Relaxed crystal structures

Co2AlTe (I4/mmm), relaxed in r2SCAN:
{"group": "I4/mmm", "cell": {"a": 3.829, "c": 18.569}, "sites": [["Co", "8g", 0, 0.5, 0.0805], ["Al", "2a", 0, 0, 0], ["Al", "2b", 0, 0, 0.5], ["Te", "4e", 0, 0, 0.1664]]}

Co2AlSb (I4/mmm), relaxed in r2SCAN:
{"group": "I4/mmm", "cell": {"a": 3.883, "c": 17.866}, "sites": [["Co", "8g", 0, 0.5, 0.0831], ["Al", "2a", 0, 0, 0], ["Al", "2b", 0, 0, 0.5], ["Sb", "4e", 0, 0, 0.1726]]}

Co2AlSb (P4/mmm), relaxed in r2SCAN:
{"group": "P4/mmm", "cell": {"a": 3.875, "c": 9.026}, "sites": [["Co", "4i", 0, 0.5, 0.1631], ["Al", "1a", 0, 0, 0], ["Al", "1c", 0.5, 0.5, 0], ["Sb", "2g", 0, 0, 0.3363]]}

Co9Pd2Al5Te2 (I4/mmm), relaxed in r2SCAN:
{"group": "I4/mmm", "cell": {"a": 4.056, "c": 29.197}, "sites": [["Co", "2a", 0, 0, 0], ["Al", "2b", 0, 0, 0.5], ["Co", "8g", 0, 0.5, 0.0463], ["Al", "4e", 0, 0, 0.0947], ["Al", "4e", 0, 0, 0.4033], ["Co", "8g", 0, 0.5, 0.143], ["Te", "4e", 0, 0, 0.2008], ["Pd", "4e", 0, 0, 0.2977]]}

Co21PdAl17Te2 (I4mm), relaxed in r2SCAN:
{"group": "I4mm", "cell": {"a": 3.992, "c": 63.402}, "sites": [["Co", "2a", 0, 0, 0], ["Al", "2a", 0, 0, 0.5], ["Co", "4b", 0, 0.5, 0.022], ["Co", "4b", 0, 0.5, 0.9779], ["Co", "4b", 0, 0.5, 0.0677], ["Co", "4b", 0, 0.5, 0.9323], ["Co", "4b", 0, 0.5, 0.1123], ["Co", "4b", 0, 0.5, 0.8876], ["Co", "4b", 0, 0.5, 0.1568], ["Co", "4b", 0, 0.5, 0.8429], ["Co", "4b", 0, 0.5, 0.2016], ["Co", "4b", 0, 0.5, 0.7977], ["Al", "2a", 0, 0, 0.0449], ["Al", "2a", 0, 0, 0.955], ["Al", "2a", 0, 0, 0.5451], ["Al", "2a", 0, 0, 0.4549], ["Al", "2a", 0, 0, 0.0901], ["Al", "2a", 0, 0, 0.9099], ["Al", "2a", 0, 0, 0.5901], ["Al", "2a", 0, 0, 0.4099], ["Al", "2a", 0, 0, 0.1345], ["Al", "2a", 0, 0, 0.8653], ["Al", "2a", 0, 0, 0.6346], ["Al", "2a", 0, 0, 0.3652], ["Al", "2a", 0, 0, 0.179], ["Al", "2a", 0, 0, 0.8208], ["Al", "2a", 0, 0, 0.6797], ["Al", "2a", 0, 0, 0.3197], ["Te", "2a", 0, 0, 0.2281], ["Te", "2a", 0, 0, 0.7732], ["Pd", "2a", 0, 0, 0.7304]]}

Co9PtAl5Te2 (I4mm), relaxed in r2SCAN:
{"group": "I4mm", "cell": {"a": 3.988, "c": 29.162}, "sites": [["Co", "2a", 0, 0, 0], ["Al", "2a", 0, 0, 0.5], ["Co", "4b", 0, 0.5, 0.0476], ["Co", "4b", 0, 0.5, 0.9525], ["Al", "2a", 0, 0, 0.0966], ["Al", "2a", 0, 0, 0.9034], ["Al", "2a", 0, 0, 0.5987], ["Al", "2a", 0, 0, 0.4001], ["Co", "4b", 0, 0.5, 0.147], ["Co", "4b", 0, 0.5, 0.8529], ["Te", "2a", 0, 0, 0.2053], ["Te", "2a", 0, 0, 0.8003], ["Pt", "2a", 0, 0, 0.7087]]}

Co21AuAl17Te2 (I4mm), relaxed in r2SCAN:
{"group": "I4mm", "cell": {"a": 4.005, "c": 63.465}, "sites": [["Co", "2a", 0, 0, 0], ["Al", "2a", 0, 0, 0.5], ["Co", "4b", 0, 0.5, 0.0219], ["Co", "4b", 0, 0.5, 0.978], ["Co", "4b", 0, 0.5, 0.0674], ["Co", "4b", 0, 0.5, 0.9326], ["Co", "4b", 0, 0.5, 0.1119], ["Co", "4b", 0, 0.5, 0.888], ["Co", "4b", 0, 0.5, 0.1563], ["Co", "4b", 0, 0.5, 0.8436], ["Co", "4b", 0, 0.5, 0.2009], ["Co", "4b", 0, 0.5, 0.7985], ["Al", "2a", 0, 0, 0.0447], ["Al", "2a", 0, 0, 0.9552], ["Al", "2a", 0, 0, 0.5449], ["Al", "2a", 0, 0, 0.4551], ["Al", "2a", 0, 0, 0.0897], ["Al", "2a", 0, 0, 0.9102], ["Al", "2a", 0, 0, 0.5898], ["Al", "2a", 0, 0, 0.4102], ["Al", "2a", 0, 0, 0.134], ["Al", "2a", 0, 0, 0.8659], ["Al", "2a", 0, 0, 0.6341], ["Al", "2a", 0, 0, 0.3658], ["Al", "2a", 0, 0, 0.1785], ["Al", "2a", 0, 0, 0.8216], ["Al", "2a", 0, 0, 0.6792], ["Al", "2a", 0, 0, 0.3205], ["Te", "2a", 0, 0, 0.2273], ["Te", "2a", 0, 0, 0.7742], ["Au", "2a", 0, 0, 0.7305]]}

Co21PdAl17Te2 (R3m), relaxed in r2SCAN:
{"group": "R3m", "cell": {"a": 4.005, "c": 107.529}, "sites": [["Pd", "3a", 0, 0, 0.3337], ["Te", "3a", 0, 0, 0.6815], ["Co", "3a", 0, 0, 0.3602], ["Co", "3a", 0, 0, 0.0335], ["Al", "3a", 0, 0, 0.7086], ["Co", "3a", 0, 0, 0.3826], ["Al", "3a", 0, 0, 0.057], ["Co", "3a", 0, 0, 0.7315], ["Al", "3a", 0, 0, 0.4054], ["Co", "3a", 0, 0, 0.0799], ["Al", "3a", 0, 0, 0.754], ["Co", "3a", 0, 0, 0.4283], ["Al", "3a", 0, 0, 0.1025], ["Co", "3a", 0, 0, 0.7767], ["Al", "3a", 0, 0, 0.451], ["Co", "3a", 0, 0, 0.1252], ["Al", "3a", 0, 0, 0.7994], ["Co", "3a", 0, 0, 0.4737], ["Al", "3a", 0, 0, 0.1479], ["Co", "3a", 0, 0, 0.8222], ["Al", "3a", 0, 0, 0.4964], ["Co", "3a", 0, 0, 0.1706], ["Al", "3a", 0, 0, 0.8449], ["Co", "3a", 0, 0, 0.5191], ["Al", "3a", 0, 0, 0.1934], ["Co", "3a", 0, 0, 0.8676], ["Al", "3a", 0, 0, 0.5418], ["Co", "3a", 0, 0, 0.2161], ["Al", "3a", 0, 0, 0.8903], ["Co", "3a", 0, 0, 0.5645], ["Al", "3a", 0, 0, 0.2388], ["Co", "3a", 0, 0, 0.9129], ["Al", "3a", 0, 0, 0.5874], ["Co", "3a", 0, 0, 0.2613], ["Al", "3a", 0, 0, 0.9359], ["Co", "3a", 0, 0, 0.6101], ["Al", "3a", 0, 0, 0.2842], ["Co", "3a", 0, 0, 0.9596], ["Co", "3a", 0, 0, 0.6326], ["Co", "3a", 0, 0, 0.3068], ["Te", "3a", 0, 0, 0.9846]]}

Co21PdAl17Te2 (P3m1), relaxed in r2SCAN:
{"group": "P3m1", "cell": {"a": 4.013, "c": 37.01}, "sites": [["Te", "1a", 0, 0, 0.0239], ["Pd", "1b", "1/3", "2/3", 0.0575], ["Co", "1c", "2/3", "1/3", 0.0875], ["Co", "1a", 0, 0, 0.1002], ["Al", "1b", "1/3", "2/3", 0.128], ["Co", "1c", "2/3", "1/3", 0.1504], ["Al", "1a", 0, 0, 0.172], ["Co", "1b", "1/3", "2/3", 0.1949], ["Al", "1c", "2/3", "1/3", 0.2163], ["Co", "1a", 0, 0, 0.2392], ["Al", "1b", "1/3", "2/3", 0.2604], ["Co", "1c", "2/3", "1/3", 0.2829], ["Al", "1a", 0, 0, 0.3045], ["Co", "1b", "1/3", "2/3", 0.3266], ["Al", "1c", "2/3", "1/3", 0.3485], ["Co", "1a", 0, 0, 0.3705], ["Al", "1b", "1/3", "2/3", 0.3925], ["Co", "1c", "2/3", "1/3", 0.4145], ["Al", "1a", 0, 0, 0.4364], ["Co", "1b", "1/3", "2/3", 0.4585], ["Al", "1c", "2/3", "1/3", 0.4804], ["Co", "1a", 0, 0, 0.5024], ["Al", "1b", "1/3", "2/3", 0.5244], ["Co", "1c", "2/3", "1/3", 0.5463], ["Al", "1a", 0, 0, 0.5683], ["Co", "1b", "1/3", "2/3", 0.5902], ["Al", "1c", "2/3", "1/3", 0.6123], ["Co", "1a", 0, 0, 0.6342], ["Al", "1b", "1/3", "2/3", 0.6563], ["Co", "1c", "2/3", "1/3", 0.678], ["Al", "1a", 0, 0, 0.7003], ["Co", "1b", "1/3", "2/3", 0.7218], ["Al", "1c", "2/3", "1/3", 0.7446], ["Co", "1a", 0, 0, 0.7657], ["Al", "1b", "1/3", "2/3", 0.7885], ["Co", "1c", "2/3", "1/3", 0.8108], ["Al", "1a", 0, 0, 0.8315], ["Co", "1b", "1/3", "2/3", 0.8569], ["Co", "1c", "2/3", "1/3", 0.877], ["Co", "1a", 0, 0, 0.8962], ["Te", "1b", "1/3", "2/3", 0.9282]]}
